Relaxed surfaces of RePtRh2 (P4mm)

Miller indices refer to the conventional cell with roughly a = 2.7 Å, c = 7.8 Å. A slab's termination, or an adsorbate's site, needn't be the most stable one. Unless it was free, the lattice is the bulk crystal's, which may come from another functional.

A (001) slab (1 Pt, 1 Re and 2 Rh atoms), relaxed in RPBE with the first 2 atoms held:
4
Lattice="2.7392 0 0 0 2.7392 0 0 0 20.3635" pbc="T T F"
Rh 0 0 6.021
Rh 1.37 1.37 8.003
Re 0 0 9.879
Pt 1.37 1.37 11.772

A (001) slab with N added as an adsorbate (1 N, 4 Pt, 4 Re and 8 Rh atoms), relaxed in RPBE with the first 8 atoms held:
17
Lattice="5.4784 0 0 0 5.4784 0 0 0 20.3635" pbc="T T F"
Pt 1.37 1.37 6.096
Pt 4.109 1.37 6.096
Pt 1.37 4.109 6.096
Pt 4.109 4.109 6.096
Re 0 0 7.988
Re 2.739 0 7.988
Re 0 2.739 7.988
Re 2.739 2.739 7.988
Rh 4.118 1.379 9.776
Rh 1.371 4.11 9.784
Rh 1.35 1.385 9.851
Rh 4.124 4.089 9.851
Rh 5.191 0.178 11.93
Rh 2.917 2.452 11.93
Rh 0.29 3.029 11.908
Rh 2.362 5.102 12.096
N 3.631 0.892 12.682

A (001) slab with N added as an adsorbate (1 N, 4 Pt, 4 Re and 8 Rh atoms), relaxed in RPBE with the first 8 atoms held:
17
Lattice="5.4784 0 0 0 5.4784 0 0 0 20.3635" pbc="T T F"
Pt 1.37 1.37 6.096
Pt 4.109 1.37 6.096
Pt 1.37 4.109 6.096
Pt 4.109 4.109 6.096
Re 0 0 7.988
Re 2.739 0 7.988
Re 0 2.739 7.988
Re 2.739 2.739 7.988
Rh 1.37 1.37 9.83
Rh 4.109 1.37 9.824
Rh 1.37 4.109 9.824
Rh 4.109 4.109 9.826
Rh 2.789 2.789 11.887
Rh 5.428 2.789 11.887
Rh 2.789 5.428 11.887
Rh 5.428 5.428 11.887
N 1.37 1.37 12.03

A (001) slab with O added as an adsorbate (1 O, 4 Pt, 4 Re and 8 Rh atoms), relaxed in RPBE with the first 8 atoms held:
17
Lattice="5.4784 0 0 0 5.4784 0 0 0 20.3635" pbc="T T F"
Pt 1.37 1.37 6.096
Pt 4.109 1.37 6.096
Pt 1.37 4.109 6.096
Pt 4.109 4.109 6.096
Re 0 0 7.988
Re 2.739 0 7.988
Re 0 2.739 7.988
Re 2.739 2.739 7.988
Rh 4.108 1.369 9.758
Rh 1.372 4.112 9.754
Rh 1.35 1.384 9.862
Rh 4.123 4.089 9.862
Rh 0.397 3.137 11.946
Rh 5.137 0.237 11.963
Rh 2.976 2.398 11.963
Rh 2.34 5.079 12.055
O 3.577 0.838 13.013

A (001) slab with O added as an adsorbate (1 O, 4 Pt, 4 Re and 8 Rh atoms), relaxed in RPBE with the first 8 atoms held:
17
Lattice="5.4784 0 0 0 5.4784 0 0 0 20.3635" pbc="T T F"
Pt 1.37 1.37 6.096
Pt 4.109 1.37 6.096
Pt 1.37 4.109 6.096
Pt 4.109 4.109 6.096
Re 0 0 7.988
Re 2.739 0 7.988
Re 0 2.739 7.988
Re 2.739 2.739 7.988
Rh 1.37 1.37 9.809
Rh 4.109 1.37 9.84
Rh 1.37 4.109 9.84
Rh 4.109 4.109 9.852
Rh 2.761 2.761 11.881
Rh 5.457 2.761 11.881
Rh 2.761 5.457 11.881
Rh 5.457 5.457 11.881
O 1.37 1.37 12.711

A (001) slab (4 Pt, 4 Re and 8 Rh atoms), relaxed in RPBE with the first 8 atoms held:
16
Lattice="5.4784 0 0 0 5.4784 0 0 0 20.3635" pbc="T T F"
Pt 1.37 1.37 6.096
Pt 4.109 1.37 6.096
Pt 1.37 4.109 6.096
Pt 4.109 4.109 6.096
Re 0 0 7.988
Re 2.739 0 7.988
Re 0 2.739 7.988
Re 2.739 2.739 7.988
Rh 4.108 1.369 9.767
Rh 1.37 4.109 9.767
Rh 1.369 1.37 9.886
Rh 4.109 4.109 9.886
Rh 5.142 0.333 11.932
Rh 3.072 2.402 11.932
Rh 0.333 3.072 11.931
Rh 2.402 5.141 11.932
